Relaxed structures from a DFT study of gaseous Mo(SiH3)F5; name: pentafluoro(silyl)molybdenum

They can include metastable forms and fragments. An ion may have rearranged or come apart. Learned potentials proposed many of the starting structures.

The cation of Mo(SiH3)F5 (5 F, 3 H, 1 Mo and 1 Si atoms, charge +1, doublet), relaxed in ωB97X-D3(BJ):
10
pbc="F F F"
Mo 0.748 1.442 0.347
Si -0.967 -1.707 -0.465
H 0.229 -2.298 -1.079
H -1.137 -1.998 0.964
H -2.188 -1.743 -1.275
F 1.293 1.589 -1.333
F 1.849 2.685 1.024
F -0.716 2.052 1.134
F 1.471 -0.002 1.138
F -0.581 -0.021 -0.455

The anion of Mo(SiH3)F5 (5 F, 3 H, 1 Mo and 1 Si atoms, charge -1, doublet), relaxed in ωB97X-D3(BJ):
10
pbc="F F F"
Mo 0.314 1.033 -0.013
Si -0.534 -1.331 -0.095
H 0.523 -2.262 -0.579
H -0.952 -1.788 1.259
H -1.72 -1.564 -0.986
F 1.419 0.768 -1.541
F 1.572 2.242 0.766
F -0.991 1.477 1.302
F 1.343 -0.134 1.132
F -0.974 1.559 -1.244

The cation of Mo(SiH3)F4 (4 F, 3 H, 1 Mo and 1 Si atoms, charge +1, triplet), relaxed in ωB97X-D3(BJ):
9
pbc="F F F"
Mo 1.408 0.366 1.127
Si -1.325 -0.328 -1.067
H -2.143 0.76 -0.519
H -1.951 -1.65 -1.13
H -0.457 0.039 -2.192
F 0.777 0.439 2.818
F 2.676 -0.854 0.713
F -0.155 -0.57 0.217
F 1.17 1.797 0.033

The anion of Mo(SiH3)F4 (4 F, 3 H, 1 Mo and 1 Si atoms, charge -1, triplet), relaxed in ωB97X-D3(BJ):
9
pbc="F F F"
Mo 0.947 -0.024 0.756
Si -0.978 0.02 -0.778
H -1.953 1.113 -0.468
H -1.784 -1.241 -0.774
H -0.583 0.234 -2.205
F 0.049 0.859 2.207
F 2.125 -0.917 -0.472
F 0.545 -1.717 1.569
F 1.63 1.673 0.166
